Relaxed structures: Pm-3m RuAl(110) on Pnma TiB(001)

3 cells of RuAl(110) on 2 of TiB(001), with [001] along [010]; the film is strained by +2.3% and −3.5% in the plane and +0.4% along its normal. The learned potential PET-MAD placed the film on the substrate, for up to three pairs of terminations. DFT then relaxed up to 6 Å on each side of the interface, with the rest of the substrate held and the rest of the film rigid, and the same atoms of each slab alone.

The interface (18 Al, 24 B, 18 Ru and 24 Ti atoms), relaxed in r2SCAN+rVV10:
84
Lattice="3.0472 0 0 0 12.2013 0 0 0 38.4" pbc="T T F"
Ti 2.284 1.151 6.746
Ti 2.284 7.251 6.746
B 0.76 2.709 6.878
B 0.76 8.81 6.878
Ti 2.285 4.114 7.736
Ti 2.285 10.215 7.736
B 0.761 5.915 7.992
B 0.761 12.015 7.992
B 2.284 0.15 8.846
B 2.284 6.251 8.846
Ti 0.76 1.946 9.011
Ti 0.76 8.047 9.011
Ti 0.761 4.99 10.117
Ti 0.761 11.091 10.117
B 2.284 3.22 10.247
B 2.284 9.321 10.247
B 0.76 2.865 11.153
B 0.76 8.966 11.153
Ti 2.285 1.068 11.256
Ti 2.285 7.169 11.256
Ti 2.285 4.133 12.401
Ti 2.285 10.234 12.401
B 0.762 5.917 12.503
B 0.762 12.018 12.503
B 2.285 0.184 13.413
B 2.285 6.285 13.413
Ti 0.762 1.967 13.514
Ti 0.762 8.068 13.514
B 2.285 3.232 14.746
Ti 0.762 5.041 14.678
Ti 0.762 11.123 14.681
B 2.285 9.341 14.79
B 0.762 2.868 15.654
B 0.762 8.967 15.694
Ti 2.285 1.106 15.792
Ti 2.285 7.212 15.781
Ti 2.285 4.112 16.888
B 0.762 5.946 17.019
Ti 2.286 10.177 16.971
B 0.762 11.995 17.023
B 2.286 0.122 17.834
B 2.286 6.284 17.904
Ti 0.762 1.855 18.293
Ti 0.762 8.007 18.254
B 2.286 3.36 18.916
Ti 0.762 5.015 19.07
Ti 0.762 11.107 19.21
B 2.286 9.342 19.396
Ru 2.286 7.03 20.283
Ru 2.286 3.141 20.879
Al 0.763 8.965 21.117
Al 0.763 1.062 21.204
Ru 2.286 11.106 21.162
Al 0.763 5.147 21.531
Ru 2.286 0.97 23.214
Al 0.763 2.998 23.243
Ru 2.286 9.042 23.162
Al 0.763 11.123 23.314
Ru 2.286 5.071 23.382
Al 0.763 7.097 23.393
Al 0.763 0.962 25.378
Ru 2.287 2.995 25.379
Ru 2.287 7.093 25.441
Al 0.763 9.111 25.363
Ru 2.287 11.126 25.38
Al 0.763 5.042 25.469
Ru 2.287 0.968 27.518
Al 0.763 3.002 27.507
Ru 2.287 5.035 27.518
Al 0.763 7.069 27.507
Ru 2.287 9.102 27.518
Al 0.763 11.136 27.507
Al 0.763 0.966 29.636
Ru 2.287 2.999 29.594
Al 0.763 5.033 29.636
Ru 2.287 7.066 29.594
Al 0.763 9.1 29.636
Ru 2.287 11.133 29.594
Ru 2.288 0.967 31.719
Al 0.765 3.001 31.663
Ru 2.288 5.035 31.719
Al 0.765 7.068 31.663
Ru 2.288 9.102 31.719
Al 0.765 11.135 31.663

The strained slab of Pm-3m RuAl(110) alone (18 Al and 18 Ru atoms), relaxed in r2SCAN+rVV10:
36
Lattice="3.0472 0 0 0 12.2013 0 0 0 24" pbc="T T F"
Ru 2.288 2.981 6.745
Ru 2.288 7.048 6.744
Ru 2.288 11.115 6.745
Al 0.764 0.948 6.764
Al 0.764 5.015 6.764
Al 0.764 9.082 6.764
Al 0.764 2.98 8.817
Al 0.764 7.047 8.817
Al 0.764 11.114 8.817
Ru 2.288 0.947 8.867
Ru 2.288 5.014 8.867
Ru 2.288 9.081 8.867
Ru 2.287 2.981 10.932
Ru 2.287 7.048 10.932
Ru 2.287 11.116 10.932
Al 0.764 0.948 10.953
Al 0.764 5.015 10.953
Al 0.764 9.082 10.953
Al 0.763 2.982 13.045
Al 0.763 7.05 13.045
Al 0.763 11.117 13.045
Ru 2.287 0.949 13.057
Ru 2.287 5.016 13.057
Ru 2.287 9.083 13.057
Ru 2.287 2.98 15.133
Ru 2.287 7.047 15.133
Ru 2.287 11.114 15.133
Al 0.764 0.947 15.175
Al 0.764 5.014 15.175
Al 0.764 9.081 15.175
Al 0.765 2.982 17.201
Al 0.765 7.049 17.201
Al 0.765 11.116 17.201
Ru 2.288 0.948 17.258
Ru 2.288 5.015 17.258
Ru 2.288 9.082 17.258

The interface (18 Al, 24 B, 18 Ru and 24 Ti atoms), relaxed in r2SCAN+rVV10:
84
Lattice="3.0472 0 0 0 12.2013 0 0 0 38.4" pbc="T T F"
Ti 2.283 4.271 6.8
Ti 2.283 10.371 6.8
B 0.761 5.835 7.079
B 0.761 11.936 7.079
B 2.284 0.202 7.753
B 2.284 6.303 7.753
Ti 0.761 1.95 7.911
Ti 0.761 8.051 7.911
Ti 0.76 4.994 9.128
Ti 0.76 11.095 9.128
B 2.284 3.222 9.172
B 2.284 9.323 9.172
B 0.761 2.857 10.081
B 0.761 8.957 10.081
Ti 2.285 1.078 10.192
Ti 2.285 7.179 10.192
Ti 2.286 4.133 11.357
Ti 2.286 10.234 11.357
B 0.762 5.918 11.464
B 0.762 12.019 11.464
B 2.285 0.184 12.364
B 2.285 6.285 12.364
Ti 0.762 1.967 12.465
Ti 0.762 8.068 12.465
Ti 0.762 5.018 13.629
Ti 0.762 11.118 13.629
B 2.285 3.234 13.73
B 2.285 9.335 13.73
B 0.761 2.869 14.632
B 0.762 8.974 14.637
Ti 2.285 7.192 14.729
Ti 2.285 1.088 14.777
Ti 2.284 4.158 15.878
Ti 2.285 10.251 15.934
B 0.761 5.919 15.975
B 0.761 12.014 16.061
B 2.284 0.176 16.944
B 2.284 6.275 16.859
Ti 0.76 2.017 17.01
Ti 0.762 8.068 17.009
B 2.283 3.321 18.228
Ti 0.76 5.04 18.166
B 2.286 9.351 18.248
Ti 0.761 11.132 18.314
Ti 2.282 1.216 19.146
B 0.758 2.94 19.111
Ti 2.284 7.158 19.112
B 0.763 8.948 19.127
Ru 2.277 3.995 20.471
Ru 2.269 12.158 21.044
Al 0.75 5.964 21.111
Ru 2.26 8.093 21.138
Al 0.742 10.169 21.087
Al 0.751 2.039 21.251
Ru 2.271 6.008 23.107
Ru 2.272 2.05 23.183
Al 0.748 4.036 23.176
Ru 2.269 10.131 23.191
Al 0.746 12.183 23.209
Al 0.745 8.074 23.266
Al 0.747 2.003 25.309
Ru 2.27 4.039 25.301
Al 0.746 6.056 25.273
Ru 2.269 8.081 25.306
Al 0.746 10.132 25.306
Ru 2.27 12.174 25.292
Ru 2.27 1.996 27.413
Al 0.746 4.029 27.401
Ru 2.27 6.063 27.413
Al 0.746 8.097 27.401
Ru 2.27 10.13 27.413
Al 0.746 12.164 27.401
Al 0.747 1.994 29.53
Ru 2.27 4.027 29.489
Al 0.747 6.061 29.53
Ru 2.27 8.094 29.489
Al 0.747 10.128 29.53
Ru 2.27 12.161 29.489
Ru 2.271 1.995 31.613
Al 0.748 4.029 31.557
Ru 2.271 6.062 31.613
Al 0.748 8.096 31.557
Ru 2.271 10.13 31.613
Al 0.748 12.163 31.557

The interface (18 Al, 24 B, 18 Ru and 24 Ti atoms), relaxed in r2SCAN+rVV10:
84
Lattice="3.0472 0 0 0 12.2013 0 0 0 38.4" pbc="T T F"
Ti 2.28 1.105 6.583
Ti 2.28 7.205 6.583
Ti 2.283 4.132 7.591
Ti 2.283 10.233 7.591
B 0.757 5.927 7.692
B 0.757 12.028 7.692
B 2.283 0.151 8.627
B 2.283 6.251 8.627
Ti 0.761 1.974 8.717
Ti 0.761 8.075 8.717
Ti 0.76 4.988 9.85
Ti 0.76 11.088 9.85
B 2.284 3.222 10.001
B 2.284 9.322 10.001
B 0.76 2.857 10.903
B 0.76 8.958 10.903
Ti 2.285 1.068 10.992
Ti 2.285 7.168 10.992
Ti 2.285 4.133 12.143
Ti 2.285 10.234 12.143
B 0.762 5.917 12.244
B 0.762 12.018 12.244
B 2.285 0.184 13.154
B 2.285 6.285 13.154
Ti 0.762 1.967 13.256
Ti 0.762 8.068 13.256
Ti 0.762 5.003 14.404
Ti 0.762 11.122 14.432
B 2.286 3.228 14.52
B 2.286 9.347 14.53
B 0.763 2.859 15.435
B 0.763 8.967 15.436
Ti 2.286 1.095 15.53
Ti 2.286 7.2 15.461
Ti 2.287 4.112 16.694
B 0.763 5.895 16.682
Ti 2.287 10.201 16.732
B 0.763 12.002 16.806
B 2.287 6.266 17.492
B 2.287 0.156 17.6
Ti 0.764 7.958 17.829
Ti 0.764 1.926 17.931
Ti 0.764 5.282 18.913
B 2.288 3.415 18.958
B 2.288 9.38 18.982
Ti 0.764 11.233 19.073
B 0.765 3.215 19.75
B 0.765 9.07 19.7
Ru 2.293 7.951 20.854
Ru 2.292 3.986 21.133
Ru 2.295 12.042 21.111
Al 0.771 1.829 21.397
Al 0.77 6.013 21.497
Al 0.772 10.065 21.541
Ru 2.294 1.942 23.383
Al 0.771 3.962 23.419
Ru 2.294 6.008 23.417
Al 0.771 8.015 23.394
Ru 2.295 10.039 23.424
Al 0.771 12.103 23.392
Al 0.772 1.922 25.521
Ru 2.295 3.958 25.518
Al 0.771 5.992 25.54
Ru 2.295 8.028 25.515
Al 0.772 10.06 25.543
Ru 2.295 12.092 25.505
Ru 2.295 1.92 27.637
Al 0.771 3.954 27.625
Ru 2.295 5.987 27.637
Al 0.771 8.021 27.625
Ru 2.295 10.054 27.637
Al 0.771 12.088 27.625
Ru 2.296 3.951 29.713
Ru 2.296 8.018 29.713
Ru 2.296 12.085 29.713
Al 0.772 1.918 29.755
Al 0.772 5.985 29.755
Al 0.772 10.052 29.755
Ru 2.297 1.919 31.837
Al 0.774 3.953 31.781
Ru 2.297 5.986 31.837
Al 0.774 8.02 31.781
Ru 2.297 10.054 31.837
Al 0.774 12.087 31.781
